Relaxed structures: Cu(111) on Sc2O3(110) (bixbyite structure)

The metal film is strained to fit the substrate, and the learned potential PET-MAD placed it. DFT then relaxed the substrate's upper half and the film's two nearest planes, with the rest of the film rigid.

The substrate's slab alone (96 O and 64 Sc atoms), relaxed in r2SCAN+rVV10:
160
Lattice="5.6656 8.0123 0 -11.3311 8.0123 0 0 0 31.7848" pbc="T T F"
O -3.72 6.732 5.508
O -5.975 9.213 5.5
O 2.523 9.213 5.5
O -6.553 14.744 5.508
Sc 1.056 5.086 5.617
O -8.065 7.026 5.58
O 0.433 7.026 5.58
Sc -1.777 13.098 5.617
O 2.112 3.327 5.669
O -0.721 11.339 5.669
O -0.839 4.728 5.83
Sc -1.653 6.725 5.796
Sc -7.3 10.675 5.794
Sc 1.199 10.674 5.794
O -3.671 12.741 5.83
Sc -4.486 14.737 5.796
O -10.475 8.684 5.874
O -1.977 8.684 5.874
Sc -4.054 8.734 5.96
Sc 4.444 8.734 5.96
O -3.653 3.979 7
Sc -6.903 7.855 7.01
Sc 1.595 7.855 7.01
O -6.486 11.991 7
Sc 1.361 2.012 7.245
O -6.36 5.746 7.156
O 2.139 5.746 7.156
Sc -1.472 10.024 7.245
O -0.69 2.316 7.304
Sc -4.261 5.977 7.326
O -3.523 10.328 7.304
Sc -7.094 13.989 7.326
O -7.857 9.677 7.42
O 0.641 9.677 7.42
Sc -1.625 4.112 7.621
Sc -4.458 12.124 7.621
O -2.196 6.198 7.683
O -4.843 7.965 7.674
O 3.655 7.965 7.674
O -5.028 14.211 7.683
O -7.677 7.304 8.915
O 0.821 7.304 8.915
O -10.514 8.743 8.933
O -2.015 8.743 8.933
Sc -7.31 11.159 8.887
Sc 1.189 11.159 8.887
O 1.894 3.238 8.996
O -0.939 11.25 8.996
Sc -1.202 1.279 9.107
Sc -6.884 5.287 9.134
Sc 1.614 5.287 9.134
Sc -4.035 9.291 9.107
O -0.41 4.862 9.195
O -3.243 12.874 9.195
O -2.437 3.002 9.269
O -4.722 5.174 9.267
O -5.269 11.015 9.269
O -7.555 13.187 9.267
Sc -9.705 6.878 9.362
Sc -1.206 6.878 9.362
O -4.995 8.108 10.507
O 3.503 8.108 10.507
Sc -9.721 9.876 10.559
Sc -1.223 9.876 10.559
O -7.57 10.054 10.587
O 0.928 10.054 10.587
Sc -1.422 4.009 10.836
O -2.42 5.863 10.77
Sc -7.082 8.01 10.808
Sc 1.416 8.01 10.808
Sc -4.255 12.021 10.836
O -5.253 13.876 10.77
O -0.412 2.149 10.91
O -3.245 10.161 10.91
O -6.601 5.97 11.083
O 1.897 5.97 11.083
Sc -4.452 6.153 11.085
Sc 4.046 6.153 11.085
O -9.168 7.912 11.157
O -0.669 7.912 11.157
Sc -1.623 1.147 12.319
Sc -4.455 9.16 12.319
O 1.894 2.821 12.402
O -0.41 4.99 12.41
O -0.939 10.833 12.402
O -3.243 13.002 12.41
O -2.429 3.14 12.473
O -5.262 11.152 12.473
Sc -1.62 6.715 12.57
Sc -7.292 10.733 12.59
Sc 1.207 10.733 12.59
Sc -4.453 14.728 12.57
O -4.739 4.774 12.662
O -3.655 7.283 12.732
O 4.844 7.283 12.732
O -6.488 8.734 12.72
O 2.011 8.734 12.72
O -7.571 12.787 12.662
Sc -6.884 4.873 12.848
Sc 1.614 4.873 12.848
O -0.678 1.776 14.045
O -9.3 7.996 13.977
O -0.802 7.995 13.977
O -3.511 9.788 14.045
Sc -1.214 3.85 14.051
Sc -4.047 11.862 14.051
Sc 1.414 2.002 14.259
Sc -4.259 6.008 14.293
Sc 4.239 6.008 14.293
O -6.333 6.34 14.259
O 2.166 6.34 14.259
Sc -1.419 10.014 14.259
O -2.172 5.66 14.366
O -5.005 13.672 14.366
Sc -7.302 8.164 14.513
Sc 1.196 8.164 14.513
O -7.841 10.243 14.574
O 0.657 10.243 14.574
O 0.822 4.009 14.651
O -2.011 12.021 14.651
Sc -1.652 7.105 15.805
Sc -4.485 15.118 15.805
O -2.044 3.248 15.867
O -4.857 4.715 15.919
O -3.761 7.242 15.9
O 4.737 7.241 15.9
O -4.877 11.261 15.867
O -7.69 12.728 15.919
Sc -1.217 1.267 16.063
Sc -6.862 5.294 16.142
Sc 1.636 5.294 16.142
O -10.402 9.21 16.133
O -1.903 9.21 16.133
Sc -4.05 9.279 16.063
O -8.081 7.011 16.218
O 0.417 7.011 16.218
O -6.116 8.893 16.156
O 2.382 8.893 16.156
Sc -6.947 10.852 16.459
Sc 1.552 10.852 16.459
O 0.706 4.085 17.477
Sc -4.012 5.781 17.463
O -1.918 5.99 17.459
O -2.127 12.097 17.477
Sc -6.845 13.793 17.463
O -4.751 14.003 17.459
Sc -1.465 3.984 17.646
Sc -7.094 7.987 17.609
Sc 1.405 7.986 17.609
Sc -4.298 11.996 17.646
Sc 1.151 2.216 17.805
O -5.894 6.429 17.837
O 2.604 6.429 17.837
O -8.177 9.72 17.816
O 0.322 9.72 17.816
Sc -1.681 10.229 17.805
O -0.846 1.957 17.983
O -3.678 9.97 17.983
O -3.442 3.921 18.063
O -6.275 11.934 18.063

The strained film alone (96 Cu atoms), relaxed in r2SCAN+rVV10:
96
Lattice="5.6656 8.0123 0 -11.3311 8.0123 0 0 0 31.7848" pbc="T T F"
Cu 0.217 0.606 20.312
Cu 1.633 2.609 20.312
Cu -0.964 2.943 20.312
Cu -3.56 3.277 20.312
Cu 3.05 4.612 20.312
Cu 0.453 4.946 20.312
Cu -2.144 5.28 20.312
Cu -4.741 5.614 20.312
Cu -7.337 5.947 20.312
Cu 4.466 6.615 20.312
Cu 1.869 6.949 20.312
Cu -0.728 7.283 20.312
Cu -3.324 7.617 20.312
Cu -5.921 7.951 20.312
Cu -8.518 8.284 20.312
Cu 3.286 8.952 20.312
Cu 0.689 9.286 20.312
Cu -1.908 9.62 20.312
Cu -4.505 9.954 20.312
Cu -7.101 10.287 20.312
Cu -0.491 11.623 20.312
Cu -3.088 11.957 20.312
Cu -5.685 12.291 20.312
Cu -4.269 14.294 20.312
Cu -0.972 1.447 22.325
Cu 0.444 3.45 22.325
Cu -2.153 3.784 22.325
Cu -4.749 4.118 22.325
Cu 1.86 5.453 22.325
Cu -0.736 5.787 22.325
Cu -3.333 6.121 22.325
Cu -5.93 6.455 22.325
Cu -8.526 6.789 22.325
Cu 3.277 7.456 22.325
Cu 0.68 7.79 22.325
Cu -1.917 8.124 22.325
Cu -4.513 8.458 22.325
Cu -7.11 8.792 22.325
Cu -9.707 9.126 22.325
Cu 2.096 9.793 22.325
Cu -0.5 10.127 22.325
Cu -3.097 10.461 22.325
Cu -5.694 10.795 22.325
Cu -8.29 11.129 22.325
Cu -1.681 12.464 22.325
Cu -4.277 12.798 22.325
Cu -6.874 13.132 22.325
Cu -5.458 15.135 22.325
Cu 0.438 1.955 24.35
Cu -2.159 2.289 24.35
Cu 1.854 3.958 24.35
Cu -0.743 4.292 24.35
Cu -3.339 4.626 24.35
Cu -5.936 4.96 24.35
Cu 3.271 5.961 24.35
Cu 0.674 6.295 24.35
Cu -1.923 6.629 24.35
Cu -4.52 6.963 24.35
Cu -7.116 7.297 24.35
Cu -9.713 7.631 24.35
Cu 4.687 7.964 24.35
Cu 2.09 8.298 24.35
Cu -0.506 8.632 24.35
Cu -3.103 8.966 24.35
Cu -5.7 9.3 24.35
Cu -8.297 9.634 24.35
Cu 0.91 10.635 24.35
Cu -1.687 10.969 24.35
Cu -4.283 11.303 24.35
Cu -6.88 11.637 24.35
Cu -2.867 13.306 24.35
Cu -5.464 13.64 24.35
Cu 0.359 0.509 26.406
Cu 1.775 2.512 26.406
Cu -0.821 2.845 26.406
Cu -3.418 3.179 26.406
Cu 3.192 4.515 26.406
Cu 0.595 4.849 26.406
Cu -2.002 5.182 26.406
Cu -4.598 5.516 26.406
Cu -7.195 5.85 26.406
Cu 4.608 6.518 26.406
Cu 2.012 6.852 26.406
Cu -0.585 7.185 26.406
Cu -3.182 7.519 26.406
Cu -5.779 7.853 26.406
Cu -8.375 8.187 26.406
Cu 3.428 8.855 26.406
Cu 0.831 9.189 26.406
Cu -1.765 9.523 26.406
Cu -4.362 9.856 26.406
Cu -6.959 10.19 26.406
Cu -0.349 11.525 26.406
Cu -2.946 11.859 26.406
Cu -5.543 12.193 26.406
Cu -4.126 14.196 26.406
